Relaxed surfaces of ZrV3C (Pnma)

Miller indices refer to the conventional cell with roughly a = 7.9 Å, b = 3.1 Å, c = 10.6 Å. A slab's termination, or an adsorbate's site, needn't be the most stable one. Unless it was free, the lattice is the bulk crystal's, which may come from another functional.

A (101) slab with H added as an adsorbate (16 C, 1 H, 48 V and 16 Zr atoms), relaxed in r2SCAN with the first 40 atoms held:
81
Lattice="6.242 0 0 0 13.1864 0 0 0 26.7494" pbc="T T F"
V 0.78 5.768 6.427
V 3.901 5.768 6.427
V 0.78 12.688 6.819
V 3.901 12.688 6.819
Zr 0.78 2.925 6.873
Zr 3.901 2.925 6.873
Zr 0.78 9.05 7.069
Zr 3.901 9.05 7.069
C 2.341 4.718 7.466
C 5.462 4.718 7.466
V 2.341 6.94 7.945
V 5.462 6.94 7.945
V 2.341 11.292 8.077
V 5.462 11.292 8.077
V 2.341 0.726 8.165
V 5.462 0.726 8.165
V 0.78 5.172 8.848
V 3.901 5.172 8.848
C 2.341 9.051 8.928
C 5.462 9.051 8.928
C 0.78 12.584 8.981
C 3.901 12.584 8.981
V 2.341 3.329 9.207
V 5.462 3.329 9.207
V 0.78 10.384 9.703
V 3.901 10.384 9.703
V 0.78 7.759 9.757
V 3.901 7.759 9.757
V 0.78 1.518 9.986
V 3.901 1.518 9.986
C 0.78 3.732 10.688
C 3.901 3.732 10.688
Zr 2.341 12.513 10.88
Zr 5.462 12.513 10.88
Zr 2.341 5.596 11.186
Zr 5.462 5.596 11.186
V 2.341 9.118 11.251
V 5.462 9.118 11.251
V 2.341 2.576 11.712
V 5.462 2.576 11.712
V 0.78 10.606 12.534
V 3.901 10.606 12.537
V 0.78 4.067 12.998
V 3.901 4.063 12.991
Zr 0.78 7.589 13.077
Zr 3.901 7.591 13.076
Zr 0.78 0.675 13.368
Zr 3.901 0.674 13.369
C 2.34 9.454 13.566
C 5.462 9.454 13.566
V 2.342 11.669 14.264
V 5.46 11.669 14.264
V 2.34 2.806 14.544
V 5.462 2.806 14.544
V 2.35 5.427 14.482
V 5.452 5.427 14.482
V 0.78 9.864 15.035
V 3.901 9.862 15.055
C 2.342 0.606 15.267
C 5.461 0.606 15.267
C 0.78 4.146 15.312
C 3.901 4.14 15.314
V 2.374 8.018 15.43
V 5.428 8.018 15.43
V 0.78 12.468 16.082
V 3.901 12.463 16.093
V 0.78 1.897 16.17
V 3.901 1.906 16.169
V 3.901 6.227 16.309
V 0.78 6.272 16.282
C 0.78 8.508 16.729
C 3.901 8.43 16.87
Zr 2.346 4.149 17.171
Zr 5.457 4.149 17.171
V 2.344 0.52 17.43
V 5.458 0.52 17.43
Zr 2.35 10.295 17.37
Zr 5.453 10.295 17.37
V 2.155 7.461 17.896
V 5.647 7.461 17.896
H 0.78 7.385 19.103

A (101) slab with H added as an adsorbate (16 C, 1 H, 48 V and 16 Zr atoms), relaxed in r2SCAN with the first 40 atoms held:
81
Lattice="6.242 0 0 0 13.1864 0 0 0 26.7494" pbc="T T F"
V 0.78 5.768 6.427
V 3.901 5.768 6.427
V 0.78 12.688 6.819
V 3.901 12.688 6.819
Zr 0.78 2.925 6.873
Zr 3.901 2.925 6.873
Zr 0.78 9.05 7.069
Zr 3.901 9.05 7.069
C 2.341 4.718 7.466
C 5.462 4.718 7.466
V 2.341 6.94 7.945
V 5.462 6.94 7.945
V 2.341 11.292 8.077
V 5.462 11.292 8.077
V 2.341 0.726 8.165
V 5.462 0.726 8.165
V 0.78 5.172 8.848
V 3.901 5.172 8.848
C 2.341 9.051 8.928
C 5.462 9.051 8.928
C 0.78 12.584 8.981
C 3.901 12.584 8.981
V 2.341 3.329 9.207
V 5.462 3.329 9.207
V 0.78 10.384 9.703
V 3.901 10.384 9.703
V 0.78 7.759 9.757
V 3.901 7.759 9.757
V 0.78 1.518 9.986
V 3.901 1.518 9.986
C 0.78 3.732 10.688
C 3.901 3.732 10.688
Zr 2.341 12.513 10.88
Zr 5.462 12.513 10.88
Zr 2.341 5.596 11.186
Zr 5.462 5.596 11.186
V 2.341 9.118 11.251
V 5.462 9.118 11.251
V 2.341 2.576 11.712
V 5.462 2.576 11.712
V 0.78 10.608 12.532
V 3.901 10.611 12.535
V 0.78 4.059 13
V 3.901 4.058 13.002
Zr 0.78 7.588 13.057
Zr 3.901 7.591 13.058
Zr 0.78 0.677 13.374
Zr 3.901 0.68 13.372
C 2.341 9.453 13.558
C 5.462 9.453 13.559
V 2.335 11.667 14.251
V 5.468 11.667 14.252
V 2.344 5.426 14.482
V 5.459 5.426 14.482
V 2.336 2.795 14.568
V 5.466 2.796 14.567
V 0.78 9.856 15.037
V 3.901 9.857 15.036
C 2.337 0.608 15.273
C 5.465 0.606 15.274
C 0.78 4.14 15.312
C 3.901 4.138 15.327
V 2.34 8.019 15.392
V 5.463 8.018 15.392
V 0.781 12.452 16.081
V 3.9 12.456 16.066
V 0.779 1.887 16.224
V 3.902 1.888 16.186
V 0.781 6.245 16.289
V 3.901 6.27 16.28
C 0.78 8.465 16.778
C 3.901 8.481 16.774
Zr 2.35 4.152 17.172
Zr 5.452 4.156 17.172
V 2.382 0.426 17.44
V 5.42 0.421 17.441
Zr 2.34 10.254 17.375
Zr 5.463 10.255 17.375
H 0.777 2.808 17.821
V 2.348 7.411 17.808
V 5.454 7.411 17.808

A (101) slab with N added as an adsorbate (16 C, 1 N, 48 V and 16 Zr atoms), relaxed in r2SCAN with the first 40 atoms held:
81
Lattice="6.242 0 0 0 13.1864 0 0 0 26.7494" pbc="T T F"
V 0.78 5.768 6.427
V 3.901 5.768 6.427
V 0.78 12.688 6.819
V 3.901 12.688 6.819
Zr 0.78 2.925 6.873
Zr 3.901 2.925 6.873
Zr 0.78 9.05 7.069
Zr 3.901 9.05 7.069
C 2.341 4.718 7.466
C 5.462 4.718 7.466
V 2.341 6.94 7.945
V 5.462 6.94 7.945
V 2.341 11.292 8.077
V 5.462 11.292 8.077
V 2.341 0.726 8.165
V 5.462 0.726 8.165
V 0.78 5.172 8.848
V 3.901 5.172 8.848
C 2.341 9.051 8.928
C 5.462 9.051 8.928
C 0.78 12.584 8.981
C 3.901 12.584 8.981
V 2.341 3.329 9.207
V 5.462 3.329 9.207
V 0.78 10.384 9.703
V 3.901 10.384 9.703
V 0.78 7.759 9.757
V 3.901 7.759 9.757
V 0.78 1.518 9.986
V 3.901 1.518 9.986
C 0.78 3.732 10.688
C 3.901 3.732 10.688
Zr 2.341 12.513 10.88
Zr 5.462 12.513 10.88
Zr 2.341 5.596 11.186
Zr 5.462 5.596 11.186
V 2.341 9.118 11.251
V 5.462 9.118 11.251
V 2.341 2.576 11.712
V 5.462 2.576 11.712
V 0.78 10.6 12.524
V 3.901 10.593 12.529
V 0.78 4.063 13.012
V 3.901 4.073 13.014
Zr 0.78 7.586 13.078
Zr 3.901 7.584 13.079
Zr 0.78 0.7 13.347
Zr 3.901 0.692 13.355
C 2.342 9.444 13.562
C 5.461 9.444 13.562
V 2.349 11.659 14.194
V 5.454 11.659 14.194
V 2.338 5.423 14.514
V 5.464 5.423 14.514
V 2.351 2.794 14.571
V 5.452 2.794 14.571
V 0.78 9.862 15.026
V 3.901 9.86 15.041
C 2.342 0.621 15.259
C 5.46 0.621 15.259
C 0.78 4.122 15.341
C 3.901 4.125 15.344
V 2.34 8.039 15.431
V 5.462 8.039 15.431
V 0.78 12.455 15.914
V 3.901 12.469 16.022
V 0.78 1.858 16.212
V 3.901 1.862 16.218
V 0.78 6.253 16.326
V 3.901 6.253 16.323
C 0.78 8.514 16.818
C 3.901 8.497 16.805
Zr 2.339 4.105 17.2
Zr 5.463 4.105 17.2
Zr 2.294 10.389 17.396
Zr 5.508 10.389 17.396
V 2.205 0.259 17.504
V 5.597 0.259 17.504
V 2.354 7.441 17.814
V 5.448 7.441 17.814
N 0.78 12.062 17.913

A (101) slab with S added as an adsorbate (16 C, 1 S, 48 V and 16 Zr atoms), relaxed in r2SCAN with the first 40 atoms held:
81
Lattice="6.242 0 0 0 13.1864 0 0 0 26.7494" pbc="T T F"
V 0.78 5.768 6.427
V 3.901 5.768 6.427
V 0.78 12.688 6.819
V 3.901 12.688 6.819
Zr 0.78 2.925 6.873
Zr 3.901 2.925 6.873
Zr 0.78 9.05 7.069
Zr 3.901 9.05 7.069
C 2.341 4.718 7.466
C 5.462 4.718 7.466
V 2.341 6.94 7.945
V 5.462 6.94 7.945
V 2.341 11.292 8.077
V 5.462 11.292 8.077
V 2.341 0.726 8.165
V 5.462 0.726 8.165
V 0.78 5.172 8.848
V 3.901 5.172 8.848
C 2.341 9.051 8.928
C 5.462 9.051 8.928
C 0.78 12.584 8.981
C 3.901 12.584 8.981
V 2.341 3.329 9.207
V 5.462 3.329 9.207
V 0.78 10.384 9.703
V 3.901 10.384 9.703
V 0.78 7.759 9.757
V 3.901 7.759 9.757
V 0.78 1.518 9.986
V 3.901 1.518 9.986
C 0.78 3.732 10.688
C 3.901 3.732 10.688
Zr 2.341 12.513 10.88
Zr 5.462 12.513 10.88
Zr 2.341 5.596 11.186
Zr 5.462 5.596 11.186
V 2.341 9.118 11.251
V 5.462 9.118 11.251
V 2.341 2.576 11.712
V 5.462 2.576 11.712
V 0.78 10.608 12.536
V 3.901 10.611 12.535
V 0.78 4.062 12.996
V 3.901 4.056 12.997
Zr 0.78 7.586 13.073
Zr 3.901 7.589 13.065
Zr 0.78 0.671 13.375
Zr 3.901 0.674 13.376
C 2.339 9.455 13.562
C 5.463 9.455 13.562
V 2.341 11.669 14.269
V 5.462 11.669 14.269
V 2.342 5.421 14.474
V 5.46 5.421 14.474
V 2.339 2.807 14.555
V 5.463 2.807 14.555
V 0.78 9.865 15.041
V 3.901 9.864 15.042
C 2.339 0.603 15.275
C 5.463 0.603 15.275
C 0.78 4.143 15.323
C 3.901 4.139 15.333
V 2.348 8.026 15.396
V 5.454 8.026 15.396
V 0.78 12.463 16.098
V 3.901 12.461 16.098
V 0.78 1.904 16.176
V 3.901 1.899 16.174
V 0.78 6.283 16.255
V 3.901 6.254 16.282
C 0.78 8.493 16.785
C 3.901 8.456 16.788
Zr 2.338 4.161 17.2
Zr 5.464 4.161 17.2
V 2.343 0.524 17.434
V 5.459 0.524 17.434
Zr 2.344 10.271 17.376
Zr 5.459 10.271 17.376
V 2.32 7.389 17.842
V 5.483 7.389 17.842
S 0.78 5.743 18.702

A (101) slab (8 C, 24 V and 8 Zr atoms), relaxed in RPBE:
40
Lattice="3.1492 0 0 0 13.3165 0 0 0 26.8757" pbc="T T F"
V 0.787 5.799 7.664
Zr 0.787 2.967 8.136
V 0.787 12.817 8.067
Zr 0.787 9.141 8.341
C 2.362 4.762 8.743
V 2.362 7.004 9.2
V 2.362 11.404 9.347
V 2.362 0.732 9.44
V 0.787 5.218 10.132
C 2.362 9.129 10.207
C 0.787 12.706 10.256
V 2.362 3.359 10.499
V 0.787 7.83 11.037
V 0.787 10.478 10.987
V 0.787 1.524 11.289
C 0.787 3.767 11.992
Zr 2.362 12.631 12.171
Zr 2.362 5.646 12.488
V 2.362 9.196 12.552
V 2.362 2.608 13.025
V 0.787 10.709 13.85
V 0.787 4.121 14.324
Zr 0.787 7.671 14.388
Zr 0.787 0.686 14.705
C 2.362 9.55 14.883
V 2.362 11.793 15.586
V 2.362 5.486 15.839
V 2.362 2.838 15.889
V 0.787 9.958 16.377
C 2.362 0.61 16.62
C 0.787 4.187 16.669
V 2.362 8.099 16.744
V 0.787 12.584 17.436
V 0.787 1.912 17.529
V 0.787 6.313 17.676
C 0.787 8.555 18.132
Zr 2.362 4.176 18.535
Zr 2.362 10.349 18.739
V 2.362 0.5 18.809
V 2.362 7.517 19.212

A (101) slab with N added as an adsorbate (16 C, 1 N, 48 V and 16 Zr atoms), relaxed in RPBE with the first 56 atoms held:
81
Lattice="6.2983 0 0 0 13.3165 0 0 0 26.8757" pbc="T T F"
V 0.787 5.799 6.414
V 3.936 5.799 6.414
V 0.787 12.817 6.817
V 3.936 12.817 6.817
Zr 0.787 2.967 6.886
Zr 3.936 2.967 6.886
Zr 0.787 9.141 7.091
Zr 3.936 9.141 7.091
C 2.362 4.762 7.493
C 5.511 4.762 7.493
V 2.362 7.004 7.95
V 5.511 7.004 7.95
V 2.362 11.404 8.097
V 5.511 11.404 8.097
V 2.362 0.732 8.19
V 5.511 0.732 8.19
V 0.787 5.218 8.882
V 3.936 5.218 8.882
C 2.362 9.129 8.957
C 5.511 9.129 8.957
C 0.787 12.706 9.006
C 3.936 12.706 9.006
V 2.362 3.359 9.249
V 5.511 3.359 9.249
V 0.787 10.478 9.737
V 3.936 10.478 9.737
V 0.787 7.83 9.787
V 3.936 7.83 9.787
V 0.787 1.524 10.039
V 3.936 1.524 10.039
C 0.787 3.767 10.742
C 3.936 3.767 10.742
Zr 2.362 12.631 10.921
Zr 5.511 12.631 10.921
Zr 2.362 5.646 11.238
Zr 5.511 5.646 11.238
V 2.362 9.196 11.302
V 5.511 9.196 11.302
V 2.362 2.608 11.775
V 5.511 2.608 11.775
V 0.787 10.709 12.6
V 3.936 10.709 12.6
V 0.787 4.121 13.074
V 3.936 4.121 13.074
Zr 0.787 7.671 13.138
Zr 3.936 7.671 13.138
Zr 0.787 0.686 13.455
Zr 3.936 0.686 13.455
C 2.362 9.55 13.633
C 5.511 9.55 13.633
V 2.362 11.793 14.336
V 5.511 11.793 14.336
V 2.362 2.838 14.639
V 5.511 2.838 14.639
V 2.362 5.486 14.589
V 5.511 5.486 14.589
V 0.787 9.965 15.132
V 3.936 9.963 15.117
C 2.36 0.642 15.379
C 5.513 0.642 15.379
C 0.787 4.177 15.422
C 3.936 4.184 15.423
V 2.361 8.126 15.521
V 5.512 8.126 15.521
V 3.936 12.594 16.05
V 0.787 12.608 16.159
V 0.787 1.899 16.318
V 3.936 1.894 16.322
V 0.787 6.323 16.431
V 3.936 6.327 16.433
C 0.787 8.583 16.905
C 3.937 8.601 16.913
Zr 2.363 4.158 17.287
Zr 5.51 4.158 17.287
Zr 2.415 10.484 17.518
Zr 5.458 10.485 17.518
V 2.496 0.269 17.656
V 5.376 0.27 17.656
V 2.35 7.538 17.95
V 5.523 7.541 17.95
N 3.936 12.181 18.061

A (113) slab (20 C, 60 V and 20 Zr atoms), relaxed in r2SCAN:
100
Lattice="8.481 0 0 3.4456 13.6926 0 0 0 26.0162" pbc="T T F"
V 9.399 8.429 7.685
V 10.67 10.528 7.883
V 4.726 3.71 8.071
C 4.009 1.889 8.252
Zr 11.619 13.325 8.267
V 2.259 0.808 8.471
V 2.42 3.325 8.502
Zr 2.387 6.16 8.542
Zr 5.754 6.863 8.506
V 8.069 10.363 8.506
C 9.103 4.658 8.738
C 7.586 8.356 8.722
V 5.662 9.609 8.739
V 5.79 12.09 8.728
V 8.56 2.623 8.768
Zr 8.371 13.46 8.755
C 3.912 11.168 9.093
V 3.195 9.018 9.162
V 6.009 2.219 9.342
V 7.053 4.463 9.501
V 8.315 6.537 9.575
V 9.351 8.876 9.976
C 3.009 0.001 10.317
V 3.659 2.075 10.295
Zr 10.395 11.483 10.451
V 1.225 1.504 10.629
Zr 4.437 4.936 10.649
V 4.533 12.688 10.647
C 7.818 2.842 10.748
C 6.432 6.417 10.748
V 6.9 8.538 10.679
V 7.341 0.706 10.874
Zr 1.313 4.365 10.928
V 4.532 7.75 10.886
V 4.645 10.279 10.893
Zr 7.25 11.498 11.041
V 2.067 7.153 11.34
C 2.766 9.255 11.282
V 4.916 0.357 11.581
V 5.907 2.66 11.811
V 7.162 4.726 11.951
V 8.178 7 12.187
V 2.529 0.215 12.419
C 5.282 11.837 12.539
Zr 9.267 9.581 12.706
V 5.736 6.696 12.833
V 3.368 10.833 12.901
V 3.526 13.316 12.866
C 6.655 0.963 12.973
Zr 8.608 2.455 13.038
Zr 3.319 3.08 12.979
C 5.272 4.573 13.043
V 3.523 8.395 13.115
V 3.365 5.912 13.151
V 9.636 12.532 13.183
Zr 6.105 9.647 13.31
C 10.09 7.391 13.477
V 9.398 5.321 13.597
V 7.194 12.228 13.829
V 4.764 0.809 14.065
V 6.019 2.876 14.205
V 7.011 5.178 14.435
C 4.125 9.973 14.734
V 4.824 12.075 14.676
Zr 8.122 7.73 14.975
Zr 2.133 1.17 15.088
V 4.586 4.829 15.142
V 10.728 8.949 15.123
V 10.841 11.478 15.13
C 4.109 2.693 15.268
V 8.472 10.69 15.337
C 8.94 12.811 15.268
Zr 7.489 0.599 15.367
V 2.221 4.032 15.387
V 2.358 6.54 15.369
Zr 4.977 7.745 15.565
V 8.268 3.46 15.721
C 8.918 5.534 15.7
V 6.021 10.352 16.04
V 7.058 12.691 16.441
V 4.874 1.072 16.515
V 5.917 3.317 16.674
C 2.979 8.06 16.923
V 3.696 10.21 16.855
V 3.367 2.912 17.248
C 2.824 0.877 17.278
Zr 7.001 5.768 17.261
V 9.582 7.138 17.288
V 9.71 9.619 17.277
C 7.786 10.872 17.294
V 1.026 2.211 17.514
V 9.668 4.727 17.545
V 7.303 8.865 17.51
Zr 9.618 12.365 17.51
Zr 4.504 13.068 17.474
Zr 3.753 5.903 17.749
C 7.917 3.646 17.764
V 7.201 1.826 17.945
V 4.702 8.7 18.134
V 5.973 10.799 18.331

A (212) slab (20 C, 60 V and 20 Zr atoms), relaxed in r2SCAN:
100
Lattice="10.0573 0 0 3.874 11.6468 0 0 0 25.2908" pbc="T T F"
V 9.29 8.908 7.61
C 7.498 8.089 7.788
C 3.153 2.354 7.888
Zr 5.117 3.539 7.871
V 6.354 6.386 8.032
Zr 12.102 9.743 8.024
V 0.989 2.536 8.243
V 2.479 4.421 8.244
V 8.903 6.471 8.153
V 2.233 0.48 8.309
V 3.86 6.539 8.256
Zr 5.362 9.101 8.259
V 9.702 0.431 8.36
V 4.672 0.76 8.41
V 11.377 6.899 8.382
V 7.167 0.869 8.535
Zr 8.403 3.728 8.524
C 10.565 4.943 8.809
C 10.027 10.677 8.856
V 7.866 10.042 8.966
C 5.511 7.149 9.832
V 7.576 7.78 9.829
C 1.18 1.301 9.951
Zr 3.292 2.544 10.226
V 4.438 5.273 10.151
V 6.965 5.389 10.257
Zr 10.237 8.698 10.251
V 9.105 1.636 10.376
V 10.661 3.493 10.422
V 1.976 5.638 10.379
V 4.147 10.975 10.381
V 11.652 11.145 10.44
V 9.453 5.786 10.462
Zr 3.335 8.137 10.497
V 6.628 11.408 10.614
Zr 6.421 2.637 10.658
V 9.164 11.509 10.661
C 8.56 3.858 10.946
V 5.995 8.999 11.126
C 8.092 9.643 11.095
C 3.555 6.124 12.005
V 5.644 6.745 11.966
C 9.243 0.245 12.089
Zr 1.306 1.471 12.358
V 2.481 4.254 12.419
V 5.014 4.371 12.5
Zr 8.291 7.653 12.538
V 7.165 0.603 12.646
V 8.703 2.483 12.645
V 10.035 4.606 12.591
V 7.489 4.766 12.64
V 12.254 9.966 12.651
V 9.708 10.126 12.7
Zr 11.452 7.079 12.753
V 4.671 10.361 12.791
Zr 4.505 1.614 12.933
V 7.204 10.478 12.872
C 6.625 2.84 13.202
V 4.041 7.987 13.325
C 6.13 8.608 13.286
C 11.65 5.089 14.195
V 3.69 5.733 14.165
C 11.182 10.874 14.345
Zr 9.447 0.448 14.633
V 10.578 3.223 14.629
V 3.057 3.324 14.676
Zr 6.35 6.595 14.793
V 10.289 8.946 14.829
V 6.763 1.449 14.915
V 8.09 3.586 14.851
V 5.539 3.757 14.909
V 7.709 9.094 14.912
V 9.081 11.239 14.869
Zr 9.506 6.034 15.04
V 12.777 9.343 15.034
Zr 2.519 0.541 15.065
V 5.247 9.459 15.14
C 4.632 1.784 15.34
V 12.167 6.952 15.462
C 4.174 7.583 15.459
V 1.819 4.689 16.325
C 9.716 4.054 16.435
C 9.177 9.789 16.481
V 8.701 2.216 16.756
Zr 11.339 11.004 16.767
V 1.139 2.325 16.881
V 6.167 2.654 16.931
V 8.365 7.833 16.909
V 4.822 0.549 17.048
V 3.578 2.605 16.981
Zr 4.323 5.631 17.032
V 5.825 8.193 17.035
V 7.206 10.311 17.047
V 10.84 8.261 17.137
Zr 7.64 4.989 17.267
V 3.332 8.346 17.259
C 2.658 0.731 17.403
Zr 4.568 11.193 17.419
C 12.245 6.643 17.503
V 10.453 5.824 17.681

A (104) slab (20 C, 60 V and 20 Zr atoms), relaxed in r2SCAN:
100
Lattice="3.121 0 0 0 33.2669 0 0 0 31.1493" pbc="T T F"
V 2.341 1.158 7.673
V 0.78 29.824 7.873
Zr 2.341 3.813 8.079
V 2.341 31.675 8.216
C 0.78 2.178 8.758
V 0.78 0.009 9.226
V 2.341 29.476 9.641
C 0.78 31.021 9.662
Zr 0.78 27.055 10.017
V 2.341 8.504 10.121
V 2.341 1.773 10.15
V 0.78 3.797 10.286
Zr 2.341 11.177 10.493
V 2.341 5.805 10.626
C 0.78 9.569 11.21
Zr 2.341 32.037 11.244
V 0.78 23.984 11.276
V 0.78 29.625 11.51
C 2.341 28.086 11.574
V 0.78 7.418 11.692
V 2.341 25.781 11.906
C 0.78 5.182 12.106
V 2.341 3.668 12.227
V 2.341 16.017 12.507
Zr 0.78 1.261 12.624
V 2.341 9.202 12.609
V 0.78 11.231 12.699
Zr 2.341 18.749 12.745
C 2.341 23.652 12.7
V 2.341 13.251 13.005
V 0.78 27.475 12.971
Zr 0.78 21.777 13.217
V 2.341 29.454 13.473
C 0.78 17.125 13.562
V 0.78 24.792 13.618
Zr 2.341 6.226 13.693
V 0.78 31.425 13.713
V 0.78 14.933 14.04
V 0.78 3.851 14.096
C 2.341 2.324 14.21
C 0.78 12.654 14.476
V 2.341 0.02 14.581
V 2.341 11.124 14.641
V 2.341 23.469 14.937
V 2.341 16.762 14.96
Zr 0.78 8.718 15.108
V 0.78 18.767 15.071
C 2.341 31.055 15.208
Zr 2.341 26.479 15.334
V 2.341 20.715 15.512
V 0.78 1.717 15.637
Zr 0.78 29.22 15.815
C 0.78 24.644 15.942
Zr 2.341 13.714 16.042
V 2.341 3.665 16.079
V 0.78 5.67 16.19
V 0.78 32.23 16.212
V 0.78 11.308 16.509
V 0.78 22.413 16.568
C 2.341 9.779 16.674
C 0.78 20.108 16.94
V 2.341 7.499 17.109
V 2.341 18.581 17.053
V 2.341 24.274 17.436
Zr 0.78 16.206 17.456
V 2.341 30.907 17.532
C 2.341 5.307 17.587
V 0.78 26.245 17.677
Zr 2.341 0.655 17.933
V 0.78 9.181 18.145
V 2.341 28.224 18.179
Zr 0.78 3.683 18.405
C 0.78 32.047 18.449
V 2.341 11.202 18.45
V 0.78 13.23 18.541
Zr 2.341 21.171 18.526
V 0.78 6.415 18.642
V 0.78 18.764 18.922
C 2.341 17.25 19.043
V 0.78 29.918 19.243
V 2.341 15.014 19.457
V 2.341 26.074 19.639
C 0.78 27.613 19.575
C 2.341 12.863 19.939
Zr 0.78 23.662 19.905
V 2.341 31.715 19.873
V 0.78 16.627 20.524
Zr 0.78 11.255 20.656
V 2.341 18.635 20.863
V 0.78 13.928 21.028
V 0.78 20.659 20.999
Zr 2.341 28.644 21.132
C 2.341 24.678 21.487
V 0.78 26.223 21.508
V 2.341 22.423 21.923
C 2.341 20.254 22.391
V 0.78 24.024 22.933
Zr 0.78 18.619 23.07
V 2.341 25.875 23.277
V 0.78 21.275 23.477

A (111) slab (16 C, 48 V and 16 Zr atoms), relaxed in r2SCAN:
80
Lattice="8.481 0 0 1.1485 10.9597 0 0 0 26.2921" pbc="T T F"
C 0.691 4.743 7.814
V 4.836 0.001 8.059
V 2.507 3.634 8.079
V 7.368 8.655 8.088
V 1.225 6.66 8.327
C 4.076 2.069 8.417
V 8.372 3.036 8.486
Zr 7.181 5.705 8.614
V 5.025 8.683 8.622
Zr 2.253 0.785 8.767
Zr 7.499 0.13 9.073
V 5.829 2.995 9.135
Zr 3.925 6.092 9.259
V 2.545 8.762 9.463
C 6.715 9.772 9.707
V 1.304 4.817 9.771
V 4.896 0.971 10.098
V 3.514 3.196 10.134
V 8.592 8.41 10.077
C 7.833 4.001 10.299
C 1.903 6.918 10.386
V 1.083 2.532 10.608
V 6.248 7.827 10.622
V 4.759 9.987 10.662
C 2.962 1.285 11.064
V 7.116 2.174 11.227
V 8.429 6.146 11.16
Zr 5.857 4.954 11.404
V 3.775 7.827 11.381
Zr 2.16 10.827 11.531
Zr 7.507 10.32 11.922
V 4.747 2.378 12.098
Zr 2.695 5.29 12.07
V 1.387 8.029 12.226
V 8.559 4.036 12.387
C 5.529 8.925 12.438
V 3.715 0.205 12.811
V 2.27 2.371 12.832
V 7.434 7.664 12.889
C 6.645 3.249 13.078
C 0.687 6.174 13.214
V 8.38 1.759 13.403
V 5.063 7.052 13.46
V 3.617 9.218 13.481
C 1.804 0.498 13.854
V 7.254 5.387 13.905
V 5.945 1.394 14.066
Zr 4.638 4.133 14.222
V 2.585 7.045 14.194
Zr 9.455 10.062 14.37
Zr 6.321 9.556 14.761
V 3.557 1.596 14.911
Zr 1.476 4.469 14.888
V 7.384 3.277 15.132
V 8.697 7.249 15.065
C 4.37 8.138 15.228
V 3.722 10.395 15.63
V 1.085 1.596 15.67
V 6.25 6.891 15.684
C 5.43 2.505 15.907
C 7.98 5.422 15.993
V 7.221 1.013 16.215
V 3.818 6.227 16.158
V 2.436 8.452 16.194
V 6.028 4.606 16.521
C 1.766 10.61 16.585
V 4.787 0.661 16.829
Zr 3.407 3.331 17.033
V 1.504 6.428 17.157
Zr 8.315 9.293 17.22
Zr 5.08 8.638 17.525
V 2.307 0.74 17.67
Zr 8.632 3.717 17.678
V 7.442 6.387 17.806
C 3.256 7.354 17.875
V 6.108 2.763 17.965
V 8.445 0.768 18.204
V 4.825 5.789 18.213
V 2.497 9.422 18.233
C 6.641 4.68 18.478

A (011) slab (16 C, 48 V and 16 Zr atoms), relaxed in r2SCAN with the first 30 atoms held:
80
Lattice="7.8859 0 0 0 11.0197 0 0 0 26.521" pbc="T T F"
V 6.684 2.923 11.107
V 5.145 8.432 11.107
V 2.741 3.471 11.269
V 1.202 8.981 11.269
V 0.375 4.909 11.693
V 3.568 10.419 11.693
Zr 6.495 0.039 11.882
Zr 5.333 5.549 11.882
C 2.881 1.569 12.334
C 1.062 7.079 12.334
V 0.803 2.614 12.643
V 3.14 8.123 12.643
V 4.746 2.896 12.726
V 7.083 8.406 12.726
C 6.824 3.941 13.035
C 5.005 9.451 13.035
Zr 2.552 5.471 13.486
Zr 1.391 10.981 13.486
V 4.318 0.601 13.675
V 7.511 6.111 13.675
V 6.684 2.039 14.1
V 5.145 7.549 14.1
V 2.741 2.587 14.262
V 1.202 8.097 14.262
V 0.375 4.025 14.686
V 3.568 9.535 14.686
Zr 5.333 4.665 14.875
Zr 6.495 10.175 14.875
C 2.881 0.685 15.327
C 1.062 6.195 15.327
Zr 1.481 2.055 7.505
Zr 2.462 7.565 7.505
V 4.308 2.416 7.839
V 7.521 7.926 7.839
V 6.72 3.847 8.221
V 5.109 9.357 8.221
V 2.78 4.388 8.367
V 1.163 9.897 8.367
V 3.526 0.315 8.727
V 0.417 5.825 8.727
Zr 6.529 0.945 8.81
Zr 5.3 6.455 8.81
C 2.865 2.471 9.372
C 1.078 7.98 9.372
V 0.8 3.515 9.672
V 3.143 9.025 9.672
V 4.77 3.777 9.774
V 7.059 9.287 9.774
C 6.828 4.868 10.047
C 5 10.378 10.047
Zr 1.375 0.864 10.437
Zr 2.568 6.374 10.437
V 4.316 1.481 10.669
V 7.513 6.991 10.669
V 0.852 1.782 15.705
V 4.766 1.996 15.737
V 3.091 7.292 15.705
V 7.063 7.506 15.737
C 6.816 3.069 16.054
C 5.013 8.579 16.054
Zr 2.507 4.593 16.598
V 7.449 5.209 16.577
Zr 1.436 10.102 16.598
V 4.38 10.719 16.577
V 6.83 1.105 16.983
V 4.999 6.615 16.983
V 2.803 1.713 17.256
V 1.14 7.223 17.256
V 0.258 3.351 17.874
V 3.685 8.861 17.874
Zr 5.351 3.591 17.952
Zr 6.478 9.101 17.952
C 0.928 5.478 18.15
C 3.015 10.988 18.15
V 5.019 0.747 18.534
V 0.767 1.079 18.54
V 6.809 6.257 18.534
V 3.176 6.589 18.54
C 6.806 2.038 18.768
C 5.023 7.548 18.768
